Relaxed structures: F-43m DyNiSb(110) on P63/mmc MoTe2(0001)

4 cells of DyNiSb(110) on 10 of MoTe2(0001), with [001] along [1-100]; the film is strained by −0.4% and −2.4% in the plane and +1.0% along its normal. The learned potential PET-MAD placed the film on the substrate, for up to three pairs of terminations. DFT then relaxed up to 6 Å on each side of the interface, with the rest of the substrate held and the rest of the film rigid, and the same atoms of each slab alone.

The interface (40 Dy, 40 Mo, 40 Ni, 40 Sb and 80 Te atoms), relaxed in r2SCAN+rVV10:
240
Lattice="0 6.1415 0 -17.7291 0 0 0 0 61.44" pbc="T T F"
Te -15.961 1.024 6.756
Te -12.415 1.024 6.756
Te -8.87 1.024 6.756
Te -5.324 1.024 6.756
Te -1.778 1.024 6.756
Te -14.188 4.094 6.756
Te -10.642 4.094 6.756
Te -7.097 4.094 6.756
Te -3.551 4.094 6.756
Te -0.005 4.094 6.756
Mo -14.19 2.048 8.546
Mo -10.644 2.048 8.546
Mo -7.099 2.048 8.546
Mo -3.553 2.048 8.546
Mo -0.007 2.048 8.546
Mo -15.963 5.119 8.546
Mo -12.417 5.119 8.546
Mo -8.871 5.119 8.546
Mo -5.326 5.119 8.546
Mo -1.78 5.119 8.546
Te -15.962 1.024 10.339
Te -12.416 1.024 10.339
Te -8.87 1.024 10.339
Te -5.325 1.024 10.339
Te -1.779 1.024 10.339
Te -14.189 4.094 10.339
Te -10.643 4.094 10.339
Te -7.098 4.094 10.339
Te -3.552 4.094 10.339
Te -0.006 4.094 10.339
Te -14.183 2.047 13.817
Te -10.637 2.047 13.817
Te -7.092 2.047 13.817
Te -3.546 2.047 13.817
Te 0 2.047 13.817
Te -15.956 5.118 13.817
Te -12.41 5.118 13.817
Te -8.865 5.118 13.817
Te -5.319 5.118 13.817
Te -1.773 5.118 13.817
Mo -15.956 1.024 15.613
Mo -12.41 1.024 15.613
Mo -8.865 1.024 15.613
Mo -5.319 1.024 15.613
Mo -1.773 1.024 15.613
Mo -14.183 4.094 15.613
Mo -10.637 4.094 15.613
Mo -7.092 4.094 15.613
Mo -3.546 4.094 15.613
Mo 0 4.094 15.613
Te -14.183 2.047 17.408
Te -10.637 2.047 17.408
Te -7.092 2.047 17.408
Te -3.546 2.047 17.408
Te 0 2.047 17.408
Te -15.956 5.118 17.408
Te -12.41 5.118 17.408
Te -8.865 5.118 17.408
Te -5.319 5.118 17.408
Te -1.773 5.118 17.408
Te -15.956 1.024 20.937
Te -12.41 1.024 20.937
Te -8.865 1.024 20.937
Te -5.319 1.024 20.937
Te -1.773 1.024 20.937
Te -14.183 4.094 20.937
Te -10.637 4.094 20.937
Te -7.092 4.094 20.937
Te -3.546 4.094 20.937
Te 0 4.094 20.937
Mo -14.183 2.047 22.732
Mo -10.637 2.047 22.732
Mo -7.092 2.047 22.732
Mo -3.546 2.047 22.732
Mo 0 2.047 22.732
Mo -15.956 5.118 22.732
Mo -12.41 5.118 22.732
Mo -8.865 5.118 22.732
Mo -5.319 5.118 22.732
Mo -1.773 5.118 22.732
Te -15.956 1.024 24.528
Te -12.41 1.024 24.528
Te -8.865 1.024 24.528
Te -5.319 1.024 24.528
Te -1.773 1.024 24.528
Te -14.183 4.094 24.528
Te -10.637 4.094 24.528
Te -7.092 4.094 24.528
Te -3.546 4.094 24.528
Te 0 4.094 24.528
Te -7.119 2.083 27.939
Te -3.502 2.083 27.939
Te -5.311 5.098 27.882
Te -17.674 2.107 28.012
Te -10.674 2.107 28.012
Te -8.911 5.119 27.997
Te -1.71 5.12 27.998
Te -14.174 2.072 28.064
Te -15.905 5.18 28.227
Te -12.442 5.18 28.226
Mo -5.31 0.982 29.644
Mo -8.891 1.052 29.74
Mo -1.727 1.053 29.74
Mo -7.053 4.153 29.751
Mo -3.568 4.153 29.751
Mo -15.963 1.242 29.93
Mo -12.384 1.242 29.93
Mo -10.558 4.051 29.895
Mo -0.061 4.051 29.895
Mo -14.174 3.942 29.976
Te -7.018 2.034 31.433
Te -3.601 2.034 31.433
Te -15.971 5.183 31.578
Te -12.376 5.183 31.578
Te -8.788 5.191 31.574
Te -5.31 5.18 31.571
Te -1.831 5.191 31.574
Te -10.438 2.049 31.767
Te -0.179 2.049 31.767
Te -14.173 2.018 31.885
Dy -16.349 0.462 34.276
Dy -11.997 0.463 34.277
Dy -7.557 0.487 34.26
Dy -3.058 0.486 34.259
Ni -9.802 2.137 34.318
Ni -0.815 2.136 34.319
Ni -14.173 2.114 34.394
Sb -7.521 3.569 34.517
Sb -3.095 3.568 34.517
Ni -5.309 2.153 34.573
Sb -16.362 3.547 34.614
Sb -11.984 3.548 34.614
Sb -5.308 0.547 36.568
Sb -14.173 0.589 36.593
Sb -9.753 0.579 36.552
Sb -0.863 0.578 36.552
Dy -9.732 3.646 36.645
Dy -0.884 3.646 36.645
Ni -7.532 5.244 36.624
Ni -3.084 5.243 36.624
Dy -5.308 3.637 36.667
Dy -14.173 3.667 36.704
Ni -16.39 5.249 36.665
Ni -11.955 5.249 36.665
Dy -7.525 0.614 38.845
Dy -3.09 0.614 38.845
Dy -16.393 0.623 38.861
Dy -11.952 0.623 38.861
Ni -14.172 2.136 38.89
Ni -9.739 2.14 38.873
Ni -5.308 2.13 38.887
Ni -0.877 2.14 38.873
Sb -16.398 3.695 38.894
Sb -11.946 3.695 38.894
Sb -7.527 3.688 38.888
Sb -3.088 3.688 38.888
Sb -14.172 0.612 41.106
Sb -9.74 0.612 41.106
Sb -5.307 0.612 41.106
Sb -0.875 0.612 41.106
Dy -14.172 3.677 41.106
Dy -9.74 3.677 41.106
Dy -5.308 3.677 41.106
Dy -0.875 3.677 41.106
Ni -16.389 5.221 41.106
Ni -11.956 5.221 41.106
Ni -7.524 5.221 41.106
Ni -3.092 5.221 41.106
Dy -16.388 0.606 43.353
Dy -11.956 0.606 43.353
Dy -7.524 0.606 43.353
Dy -3.092 0.606 43.353
Ni -14.172 2.15 43.353
Ni -9.74 2.15 43.353
Ni -5.308 2.15 43.353
Ni -0.875 2.15 43.353
Sb -16.388 3.682 43.353
Sb -11.956 3.682 43.353
Sb -7.524 3.682 43.353
Sb -3.091 3.682 43.353
Sb -14.172 0.612 45.599
Sb -9.74 0.612 45.599
Sb -5.307 0.612 45.599
Sb -0.875 0.612 45.599
Dy -14.172 3.677 45.599
Dy -9.74 3.677 45.599
Dy -5.308 3.677 45.599
Dy -0.875 3.677 45.599
Ni -16.389 5.221 45.599
Ni -11.956 5.221 45.599
Ni -7.524 5.221 45.599
Ni -3.092 5.221 45.599
Dy -16.388 0.606 47.846
Dy -11.956 0.606 47.846
Dy -7.524 0.606 47.846
Dy -3.092 0.606 47.846
Ni -14.172 2.15 47.846
Ni -9.74 2.15 47.846
Ni -5.308 2.15 47.846
Ni -0.875 2.15 47.846
Sb -16.388 3.682 47.846
Sb -11.956 3.682 47.846
Sb -7.524 3.682 47.846
Sb -3.091 3.682 47.846
Sb -14.172 0.612 50.093
Sb -9.74 0.612 50.093
Sb -5.307 0.612 50.093
Sb -0.875 0.612 50.093
Dy -14.172 3.677 50.093
Dy -9.74 3.677 50.093
Dy -5.308 3.677 50.093
Dy -0.875 3.677 50.093
Ni -16.389 5.221 50.093
Ni -11.956 5.221 50.093
Ni -7.524 5.221 50.093
Ni -3.092 5.221 50.093
Dy -16.388 0.608 52.337
Dy -11.956 0.608 52.337
Dy -7.524 0.608 52.337
Dy -3.091 0.608 52.337
Ni -14.173 2.174 52.343
Ni -9.74 2.174 52.343
Ni -5.308 2.174 52.343
Ni -0.876 2.174 52.343
Sb -16.39 3.672 52.361
Sb -11.958 3.672 52.361
Sb -7.526 3.672 52.361
Sb -3.094 3.672 52.361
Ni -16.392 5.297 54.43
Ni -11.959 5.297 54.43
Ni -7.527 5.297 54.43
Ni -3.095 5.297 54.43
Dy -14.175 3.632 54.617
Dy -9.743 3.632 54.617
Dy -5.311 3.632 54.617
Dy -0.878 3.632 54.617
Sb -14.172 0.559 54.673
Sb -9.74 0.559 54.673
Sb -5.308 0.559 54.673
Sb -0.875 0.559 54.673

The strained slab of F-43m DyNiSb(110) alone (40 Dy, 40 Ni and 40 Sb atoms), relaxed in r2SCAN+rVV10:
120
Lattice="0 6.1415 0 -17.7291 0 0 0 0 33.6" pbc="T T F"
Sb -16.384 3.681 6.614
Sb -11.952 3.681 6.614
Sb -7.519 3.681 6.614
Sb -3.087 3.681 6.614
Dy -16.384 0.611 6.731
Dy -11.952 0.611 6.731
Dy -7.519 0.611 6.731
Dy -3.087 0.611 6.731
Ni -14.168 2.199 6.912
Ni -9.736 2.199 6.912
Ni -5.303 2.199 6.912
Ni -0.871 2.199 6.912
Sb -14.168 0.604 8.94
Sb -9.736 0.604 8.94
Sb -5.303 0.604 8.94
Sb -0.871 0.604 8.94
Dy -14.168 3.684 8.941
Dy -9.736 3.684 8.941
Dy -5.303 3.684 8.941
Dy -0.871 3.684 8.941
Ni -16.384 5.292 8.952
Ni -11.952 5.292 8.952
Ni -7.519 5.292 8.952
Ni -3.087 5.292 8.952
Dy -16.384 0.629 11.188
Dy -11.952 0.629 11.187
Dy -7.519 0.629 11.188
Dy -3.087 0.629 11.188
Ni -14.168 2.158 11.199
Ni -9.736 2.158 11.199
Ni -5.303 2.158 11.199
Ni -0.871 2.158 11.199
Sb -16.384 3.701 11.191
Sb -11.952 3.701 11.191
Sb -7.519 3.701 11.191
Sb -3.087 3.701 11.191
Sb -14.167 0.624 13.427
Sb -9.735 0.624 13.427
Sb -5.303 0.624 13.427
Sb -0.871 0.624 13.427
Dy -14.168 3.69 13.427
Dy -9.735 3.69 13.427
Dy -5.303 3.69 13.427
Dy -0.871 3.69 13.427
Ni -16.384 5.233 13.427
Ni -11.952 5.233 13.427
Ni -7.519 5.233 13.427
Ni -3.087 5.233 13.427
Dy -16.384 0.619 15.674
Dy -11.952 0.619 15.674
Dy -7.519 0.619 15.674
Dy -3.087 0.619 15.674
Ni -14.168 2.163 15.674
Ni -9.736 2.163 15.674
Ni -5.303 2.163 15.674
Ni -0.871 2.163 15.674
Sb -16.384 3.695 15.674
Sb -11.951 3.695 15.674
Sb -7.519 3.695 15.674
Sb -3.087 3.695 15.674
Sb -14.167 0.624 17.921
Sb -9.735 0.624 17.921
Sb -5.303 0.624 17.921
Sb -0.871 0.624 17.921
Dy -14.168 3.69 17.921
Dy -9.735 3.69 17.921
Dy -5.303 3.69 17.921
Dy -0.871 3.69 17.921
Ni -16.384 5.233 17.92
Ni -11.952 5.233 17.92
Ni -7.519 5.233 17.92
Ni -3.087 5.233 17.92
Dy -16.384 0.619 20.167
Dy -11.952 0.619 20.167
Dy -7.519 0.619 20.167
Dy -3.087 0.619 20.167
Ni -14.168 2.163 20.167
Ni -9.736 2.163 20.167
Ni -5.303 2.163 20.167
Ni -0.871 2.163 20.167
Sb -16.384 3.695 20.167
Sb -11.951 3.695 20.167
Sb -7.519 3.695 20.167
Sb -3.087 3.695 20.167
Sb -14.167 0.624 22.414
Sb -9.735 0.624 22.414
Sb -5.303 0.624 22.414
Sb -0.871 0.624 22.414
Dy -14.168 3.69 22.414
Dy -9.735 3.69 22.414
Dy -5.303 3.69 22.414
Dy -0.871 3.69 22.414
Ni -16.384 5.233 22.414
Ni -11.952 5.233 22.414
Ni -7.519 5.233 22.414
Ni -3.087 5.233 22.414
Dy -16.384 0.621 24.658
Dy -11.951 0.621 24.658
Dy -7.519 0.621 24.658
Dy -3.087 0.621 24.658
Ni -14.168 2.186 24.664
Ni -9.736 2.186 24.664
Ni -5.303 2.186 24.664
Ni -0.871 2.186 24.664
Sb -16.386 3.684 24.683
Sb -11.954 3.684 24.683
Sb -7.521 3.684 24.683
Sb -3.089 3.684 24.683
Ni -16.387 5.31 26.751
Ni -11.955 5.31 26.751
Ni -7.523 5.31 26.751
Ni -3.09 5.31 26.751
Dy -14.171 3.645 26.938
Dy -9.738 3.645 26.938
Dy -5.306 3.645 26.938
Dy -0.874 3.645 26.938
Sb -14.168 0.571 26.994
Sb -9.736 0.571 26.994
Sb -5.303 0.571 26.994
Sb -0.871 0.571 26.994
